Relaxed point defects in Al2CS (R-3m)

Each is one defect in a periodic cell, named by the atoms that it adds and removes. Nearby atoms may have rearranged, and its site needn't be the most stable one. Unless it was free, the lattice is the bulk crystal's, which may come from another functional.

Al in place of one S atom (Al37C18S17, charge -3), loosely relaxed in r2SCAN+rVV10:
72
Lattice="-10.4771 0 0 -5.2386 9.0734 0 -1.7462 -1.0082 -11.6766" pbc="T T T"
Al -10.484 0.005 -10.786
Al -12.201 3.035 -10.753
Al -13.958 6.069 -10.754
Al -7.004 6.069 -10.754
Al -6.998 -0.02 -10.746
Al -3.488 -0.022 -10.749
Al -8.756 3.034 -10.748
Al -5.241 3.025 -10.74
Al -10.483 6.053 -10.713
C -12.219 1.006 -10.488
C -8.739 1.004 -10.479
C -5.237 1 -10.455
C -13.964 4.035 -10.462
C -10.475 4.017 -10.499
C -6.986 4.036 -10.451
C -15.716 7.064 -10.488
C -12.243 7.065 -10.5
C -8.715 7.063 -10.498
Al -12.241 1.024 -8.558
Al -8.723 1.019 -8.553
Al -15.713 7.051 -8.561
Al -5.235 0.958 -8.518
Al -13.928 4.054 -8.524
Al -7.016 4.055 -8.511
Al -10.463 4.377 -8.514
Al -11.945 6.896 -8.52
Al -9.014 6.879 -8.513
S -3.46 -0.009 -7.552
S -12.199 3.01 -7.554
S -13.987 6.081 -7.55
S -10.483 0.007 -7.518
S -7.021 0 -7.548
S -8.739 2.99 -7.533
S -5.23 3.021 -7.514
S -6.947 6.083 -7.535
Al -10.482 6.06 -6.752
S -10.484 2.019 -4.226
S -6.987 2.022 -4.212
S -3.505 2.025 -4.218
S -12.248 5.032 -4.202
S -8.721 5.031 -4.207
S -5.24 5.035 -4.214
S -13.977 8.069 -4.226
S -10.487 8.087 -4.207
S -6.986 8.07 -4.233
Al -8.737 1.014 -3.139
Al -5.243 1.017 -3.112
Al -1.759 1.014 -3.137
Al -10.485 4.038 -3.135
Al -6.984 4.036 -3.112
Al -3.503 4.031 -3.099
Al -12.232 7.059 -3.136
Al -8.736 7.062 -3.142
Al -5.246 7.055 -3.137
C -8.74 1.017 -1.232
C -5.245 1.026 -1.209
C -1.759 1.019 -1.231
C -10.49 4.042 -1.23
C -6.979 4.038 -1.21
C -3.505 4.035 -1.192
C -12.236 7.058 -1.23
C -8.739 7.065 -1.24
C -5.244 7.057 -1.23
Al -10.491 2.025 -0.873
Al -6.981 2.026 -0.864
Al -12.228 5.043 -0.859
Al -8.731 5.053 -0.861
Al -13.975 8.061 -0.875
Al -10.475 8.067 -0.862
Al -6.996 8.063 -0.862
Al -3.496 2.015 -0.847
Al -5.243 5.044 -0.849

Al in place of one S atom (Al37C18S17, charge +2, atomic moments summing to 0.4 μB), relaxed in r2SCAN+rVV10:
72
Lattice="-10.4771 0 0 -5.2386 9.0734 0 -1.7462 -1.0082 -11.6766" pbc="T T T"
Al -10.48 0.004 -10.786
Al -6.986 0.014 -10.803
Al -3.498 0.014 -10.801
Al -12.237 3.021 -10.79
Al -8.723 3.025 -10.804
Al -5.243 3.027 -10.8
Al -13.982 6.046 -10.79
Al -6.981 6.046 -10.802
Al -10.479 6.055 -10.796
C -8.726 1.011 -10.462
C -5.242 1.01 -10.48
C -13.972 4.031 -10.47
C -10.475 4.029 -10.49
C -6.984 4.031 -10.479
C -12.227 7.061 -10.491
C -8.727 7.06 -10.49
C -12.225 1.007 -10.449
C -15.716 7.056 -10.449
Al -5.239 1.018 -8.558
Al -6.981 4.034 -8.558
Al -10.477 4.052 -8.594
Al -12.202 7.055 -8.593
Al -8.744 7.057 -8.594
Al -12.213 1.004 -8.527
Al -8.743 1.004 -8.537
Al -13.975 4.033 -8.55
Al -15.716 7.078 -8.527
S -6.958 -0.03 -7.457
S -3.52 -0.032 -7.465
S -5.242 3.029 -7.467
S -12.201 3.072 -7.465
S -8.753 3.075 -7.461
S -13.917 6.049 -7.453
S -7.036 6.048 -7.455
S -10.475 0.008 -7.433
Al -10.487 6.027 -5.917
S -6.999 2.012 -4.262
S -3.489 2.012 -4.269
S -5.244 5.052 -4.264
S -10.478 2.019 -4.237
S -12.199 5.058 -4.236
S -8.764 5.056 -4.231
S -10.483 8.027 -4.243
S -13.97 8.068 -4.237
S -6.987 8.068 -4.237
Al -1.748 1.014 -3.152
Al -5.244 1.069 -3.169
Al -6.938 4.004 -3.164
Al -3.55 4.004 -3.167
Al -5.239 7.062 -3.151
Al -8.737 1.009 -3.144
Al -10.485 3.986 -3.11
Al -12.27 7.081 -3.114
Al -8.696 7.083 -3.119
C -5.248 1.012 -1.253
C -3.497 4.041 -1.253
C -8.74 1.014 -1.223
C -1.75 1.016 -1.232
C -10.485 4.036 -1.214
C -6.995 4.039 -1.249
C -12.233 7.064 -1.217
C -8.738 7.065 -1.222
C -5.243 7.067 -1.231
Al -10.479 2.01 -0.886
Al -6.998 2.014 -0.902
Al -3.489 2.017 -0.906
Al -12.229 5.042 -0.889
Al -8.735 5.044 -0.906
Al -5.24 5.052 -0.907
Al -13.98 8.075 -0.888
Al -10.482 8.068 -0.905
Al -6.981 8.073 -0.909

Al in place of one S atom (Al37C18S17, charge -2, atomic moments summing to 0.4 μB), relaxed in r2SCAN+rVV10:
72
Lattice="-10.4771 0 0 -5.2386 9.0734 0 -1.7462 -1.0082 -11.6766" pbc="T T T"
Al -10.477 0 -10.787
Al -6.989 -0.017 -10.755
Al -3.488 -0.009 -10.773
Al -12.213 3.027 -10.776
Al -8.753 3.027 -10.751
Al -5.244 3.028 -10.756
Al -10.471 6.042 -10.756
Al -13.954 6.063 -10.759
Al -6.999 6.069 -10.753
C -12.216 1.003 -10.488
C -8.732 0.999 -10.469
C -5.235 1.005 -10.454
C -13.966 4.031 -10.459
C -10.48 4.011 -10.497
C -6.988 4.037 -10.457
C -15.71 7.059 -10.473
C -12.226 7.057 -10.501
C -8.717 7.068 -10.494
Al -12.227 1.014 -8.565
Al -11.909 6.899 -8.561
Al -8.722 1.012 -8.544
Al -5.238 0.992 -8.52
Al -13.953 4.044 -8.524
Al -7.021 4.057 -8.529
Al -10.579 4.28 -8.531
Al -9.013 7.037 -8.531
Al -15.711 7.051 -8.547
S -10.479 0.004 -7.497
S -6.996 -0.021 -7.528
S -3.462 0.05 -7.512
S -12.245 2.982 -7.516
S -8.774 3.033 -7.545
S -5.26 3.042 -7.493
S -13.942 6.077 -7.534
S -7.016 6.088 -7.546
Al -10.422 6.019 -6.709
S -10.48 2.016 -4.222
S -6.986 2.018 -4.211
S -3.501 2.024 -4.213
S -12.244 5.033 -4.196
S -8.719 5.028 -4.196
S -5.241 5.038 -4.213
S -13.972 8.065 -4.222
S -10.482 8.082 -4.199
S -6.984 8.068 -4.23
Al -8.732 1.009 -3.137
Al -5.242 1.019 -3.115
Al -1.755 1.011 -3.139
Al -10.484 4.031 -3.133
Al -6.977 4.029 -3.113
Al -3.508 4.032 -3.107
Al -12.23 7.06 -3.13
Al -8.728 7.06 -3.139
Al -5.243 7.056 -3.134
C -8.734 1.012 -1.226
C -5.241 1.021 -1.209
C -1.757 1.02 -1.23
C -10.491 4.037 -1.227
C -6.981 4.033 -1.208
C -3.505 4.038 -1.198
C -12.23 7.058 -1.223
C -8.731 7.059 -1.235
C -5.242 7.06 -1.224
Al -10.482 2.018 -0.882
Al -6.978 2.021 -0.866
Al -3.497 2.019 -0.859
Al -12.229 5.044 -0.867
Al -8.731 5.042 -0.874
Al -5.246 5.047 -0.855
Al -13.971 8.058 -0.873
Al -10.471 8.065 -0.873
Al -6.989 8.067 -0.873

Al in place of one C atom (Al37C17S18, charge -1), loosely relaxed in r2SCAN+rVV10:
72
Lattice="-10.4771 0 0 -5.2386 9.0734 0 -1.7462 -1.0082 -11.6766" pbc="T T T"
Al -3.487 0.186 -10.861
Al -10.633 5.953 -10.858
Al -6.823 5.955 -10.855
Al -10.479 -0.003 -10.809
Al -6.974 -0.006 -10.806
Al -12.222 3.025 -10.802
Al -8.73 3.027 -10.806
Al -5.237 3.024 -10.801
Al -13.967 6.048 -10.802
C -8.723 1.002 -10.501
C -12.183 1.06 -10.497
C -5.257 1.059 -10.499
C -13.962 4.029 -10.502
C -10.502 3.972 -10.495
C -6.951 3.974 -10.497
C -12.278 7.046 -10.502
C -15.647 7.052 -10.503
Al -8.728 7.056 -9.986
Al -12.28 0.948 -8.567
Al -8.724 1.005 -8.588
Al -5.167 0.951 -8.567
Al -13.964 4.031 -8.574
Al -10.452 4.11 -8.565
Al -7.003 4.115 -8.565
Al -15.795 7.031 -8.568
Al -12.137 7.026 -8.568
Al -8.736 7.063 -7.672
S -5.244 3.021 -7.553
S -13.968 6.06 -7.555
S -10.485 -0.01 -7.526
S -6.963 -0.012 -7.53
S -12.214 3.02 -7.544
S -8.726 3.036 -7.521
S -3.482 0.216 -7.134
S -10.655 5.934 -7.136
S -6.808 5.949 -7.139
S -10.473 2.014 -4.268
S -6.983 2.013 -4.252
S -13.971 8.067 -4.265
S -3.498 2.032 -4.229
S -12.242 5.033 -4.242
S -8.729 5.035 -4.246
S -5.229 5.03 -4.232
S -10.48 8.068 -4.242
S -6.985 8.065 -4.236
Al -8.732 1.008 -3.177
Al -5.238 1.015 -3.167
Al -1.746 1.021 -3.172
Al -10.492 4.031 -3.179
Al -6.98 4.028 -3.169
Al -12.233 7.049 -3.176
Al -8.734 7.054 -3.163
Al -5.233 7.052 -3.169
Al -3.492 4.037 -3.148
C -8.728 1.014 -1.257
C -5.245 1.012 -1.25
C -1.745 1.046 -1.267
C -10.484 4.038 -1.266
C -6.989 4.027 -1.252
C -8.76 7.041 -1.262
C -5.222 7.049 -1.262
C -12.229 7.058 -1.263
C -3.496 4.039 -1.242
Al -10.456 2.031 -0.933
Al -6.983 2.014 -0.904
Al -3.507 2.03 -0.929
Al -12.224 5.04 -0.911
Al -8.734 5.015 -0.931
Al -5.238 5.02 -0.927
Al -13.951 8.074 -0.93
Al -10.497 8.07 -0.93
Al -6.987 8.069 -0.848

Al in place of one C atom (Al37C17S18, charge -2, atomic moments summing to 0.2 μB), loosely relaxed in r2SCAN+rVV10:
72
Lattice="-10.4771 0 0 -5.2386 9.0734 0 -1.7462 -1.0082 -11.6766" pbc="T T T"
Al -10.617 5.964 -10.852
Al -10.478 -0.005 -10.809
Al -6.978 -0.005 -10.81
Al -3.49 0.148 -10.837
Al -12.22 3.019 -10.807
Al -8.73 3.027 -10.808
Al -5.235 3.02 -10.804
Al -13.965 6.047 -10.808
Al -6.839 5.963 -10.841
C -8.725 1.002 -10.511
C -12.184 1.052 -10.509
C -5.258 1.051 -10.512
C -13.957 4.025 -10.51
C -10.501 3.969 -10.517
C -6.949 3.969 -10.516
C -15.645 7.054 -10.522
C -12.277 7.05 -10.526
Al -8.726 7.033 -9.832
Al -12.304 0.951 -8.577
Al -8.732 1.015 -8.596
Al -5.156 0.961 -8.579
Al -13.954 4.029 -8.579
Al -10.462 4.165 -8.586
Al -6.991 4.163 -8.584
Al -15.81 7.003 -8.587
Al -12.125 7.003 -8.591
S -10.493 -0.018 -7.56
S -6.969 -0.011 -7.569
S -12.191 3.018 -7.573
S -5.255 3.032 -7.589
S -8.725 3.063 -7.563
S -13.97 6.064 -7.597
Al -8.741 7.071 -7.368
S -3.499 0.3 -7.153
S -10.729 5.927 -7.142
S -6.746 5.931 -7.142
S -10.476 2.01 -4.267
S -6.982 2.011 -4.26
S -8.726 5.027 -4.256
S -13.97 8.062 -4.26
S -10.481 8.069 -4.251
S -3.492 2.026 -4.214
S -12.239 5.029 -4.241
S -5.225 5.029 -4.219
S -6.973 8.068 -4.244
Al -8.733 1.007 -3.181
Al -5.243 1.007 -3.17
Al -1.738 1.002 -3.158
Al -10.481 4.029 -3.184
Al -6.989 4.025 -3.172
Al -12.226 7.05 -3.18
Al -8.727 7.054 -3.185
Al -5.24 7.06 -3.159
Al -3.486 4.035 -3.145
C -8.731 1.014 -1.265
C -5.246 1.015 -1.256
C -1.746 1.029 -1.252
C -10.487 4.033 -1.272
C -6.989 4.027 -1.258
C -8.753 7.045 -1.273
C -12.23 7.053 -1.27
C -5.23 7.052 -1.253
C -3.492 4.037 -1.244
Al -10.463 2.025 -0.924
Al -6.984 2.015 -0.909
Al -3.503 2.027 -0.924
Al -12.222 5.037 -0.915
Al -8.735 5.015 -0.932
Al -5.236 5.02 -0.924
Al -13.953 8.07 -0.926
Al -10.496 8.069 -0.932
Al -6.987 8.061 -0.806

S in place of one C atom (Al76C37S39, charge +2), relaxed in r2SCAN+rVV10:
152
Lattice="-3.4924 -8.0653 11.6766 -8.7309 -1.0082 -11.6766 5.2386 -7.0571 -11.6766" pbc="T T T"
S -5.243 -11.106 -15.89
S 0.017 -8.063 -15.89
S -5.249 -5.029 -15.889
S -3.492 -8.066 -15.758
Al -5.302 -9.113 -14.814
Al -1.68 -9.111 -14.814
Al -3.493 -5.975 -14.814
C -3.492 -12.117 -12.903
C -5.249 -9.08 -12.872
C -1.737 -9.08 -12.873
Al -3.493 -8.066 -12.851
C -7.002 -6.041 -12.903
C -3.493 -6.038 -12.873
C 0.015 -6.04 -12.903
C -5.245 -3.022 -12.899
Al -5.233 -11.145 -12.593
Al -1.752 -11.145 -12.593
Al -7.029 -8.034 -12.592
Al 0.043 -8.034 -12.593
Al -5.289 -5.02 -12.593
Al -1.697 -5.02 -12.593
Al -5.244 -15.122 -10.791
Al -7.005 -12.122 -10.791
Al -3.492 -12.117 -10.791
Al -5.454 -9.2 -10.843
Al -1.531 -9.2 -10.843
Al 1.776 -9.081 -10.791
Al 3.493 -6.057 -10.791
Al -6.999 -6.042 -10.791
Al 0.015 -6.042 -10.791
Al -3.492 -5.801 -10.843
Al -8.726 -3.022 -10.792
Al -5.248 -2.997 -10.791
C -6.99 -14.123 -10.46
C 3.501 -8.069 -10.46
C -6.988 -2.01 -10.46
C -5.249 -11.122 -10.447
C -1.735 -11.122 -10.447
C -7.016 -8.062 -10.448
C 0.031 -8.062 -10.448
C -5.259 -5.018 -10.447
C -1.725 -5.018 -10.447
S -3.493 -8.066 -10.164
Al -6.99 -14.124 -8.538
Al -3.495 -14.133 -8.538
Al -8.737 -11.092 -8.539
Al -5.247 -11.122 -8.517
Al -1.738 -11.124 -8.516
Al 1.749 -11.097 -8.539
Al -7.018 -8.06 -8.517
Al 0.03 -8.059 -8.517
Al 3.502 -8.068 -8.538
Al -8.745 -5.033 -8.538
Al -5.261 -5.02 -8.517
Al -1.724 -5.019 -8.516
Al 1.761 -5.036 -8.537
Al -6.991 -2.01 -8.538
Al -3.491 -2.013 -8.539
Al -3.493 -8.067 -7.875
S -5.244 -15.122 -7.457
S -7 -12.111 -7.458
S -3.493 -12.109 -7.46
S 0.012 -12.116 -7.457
S -8.753 -9.078 -7.457
S 1.763 -9.083 -7.458
S 3.492 -6.056 -7.457
S -6.992 -6.047 -7.46
S 0.007 -6.047 -7.46
S -8.727 -3.024 -7.456
S -5.242 -3.007 -7.457
S -1.739 -3.007 -7.458
S -5.35 -9.139 -7.33
S -1.638 -9.139 -7.329
S -3.493 -5.923 -7.329
S -5.229 -13.094 -4.213
S -1.738 -13.105 -4.229
S 1.745 -13.113 -4.23
S -10.481 -10.077 -4.23
S -6.988 -10.078 -4.22
S -3.486 -10.079 -4.221
S -0.001 -10.088 -4.22
S -8.733 -7.066 -4.231
S -5.238 -7.065 -4.221
S -1.752 -7.055 -4.221
S 1.731 -7.056 -4.213
S -6.978 -4.048 -4.213
S -3.487 -4.032 -4.22
S -0.005 -4.027 -4.23
S -1.739 -1.007 -4.23
Al -3.475 -14.104 -3.153
Al -8.73 -5.063 -3.153
Al 1.728 -5.031 -3.153
Al 0.003 -14.118 -3.147
Al -8.739 -11.067 -3.146
Al -5.236 -11.067 -3.147
Al -1.744 -11.095 -3.144
Al 1.731 -11.11 -3.146
Al -10.482 -8.066 -3.147
Al -6.99 -8.066 -3.144
Al -3.492 -8.066 -3.14
Al -0.021 -8.076 -3.146
Al -5.219 -5.056 -3.147
Al -1.743 -5.037 -3.144
Al -3.467 -2.021 -3.146
Al 0.002 -2.012 -3.147
C 0.001 -14.116 -1.224
C -5.231 -11.086 -1.224
C -1.741 -11.088 -1.223
C 1.745 -11.097 -1.223
C -10.48 -8.067 -1.224
C -6.986 -8.072 -1.223
C -3.493 -8.066 -1.222
C -0.009 -8.061 -1.224
C -5.239 -5.051 -1.224
C -1.752 -5.038 -1.223
C -3.487 -2.014 -1.223
C -0.001 -2.014 -1.224
Al -1.728 -13.098 -0.892
Al 1.745 -13.117 -0.894
Al -10.486 -10.077 -0.894
Al -6.984 -10.084 -0.895
Al -3.481 -10.077 -0.893
Al 0.001 -10.081 -0.895
Al -8.733 -7.079 -0.893
Al -5.24 -7.072 -0.893
Al -1.758 -7.05 -0.893
Al -3.495 -4.033 -0.895
Al -0.018 -4.022 -0.893
Al -1.738 -1.004 -0.894
Al -5.227 -11.062 0.885
Al -1.746 -11.09 0.886
Al -6.984 -8.067 0.886
Al -3.492 -8.067 0.886
Al -0.032 -8.071 0.885
Al -5.219 -5.067 0.885
Al -1.747 -5.043 0.886
C -1.743 -13.108 1.217
C -6.984 -10.084 1.214
C -3.484 -10.078 1.215
C 0 -10.082 1.214
C -8.732 -7.061 1.216
C -5.238 -7.068 1.215
C -1.755 -7.055 1.215
C -3.493 -4.035 1.214
C -0.001 -4.032 1.216
Al -3.484 -10.073 3.138
Al -5.236 -7.072 3.138
Al -1.76 -7.055 3.138
S -1.746 -11.091 4.217
S -6.985 -8.068 4.217
S -3.493 -8.067 4.223
S -1.748 -5.042 4.218
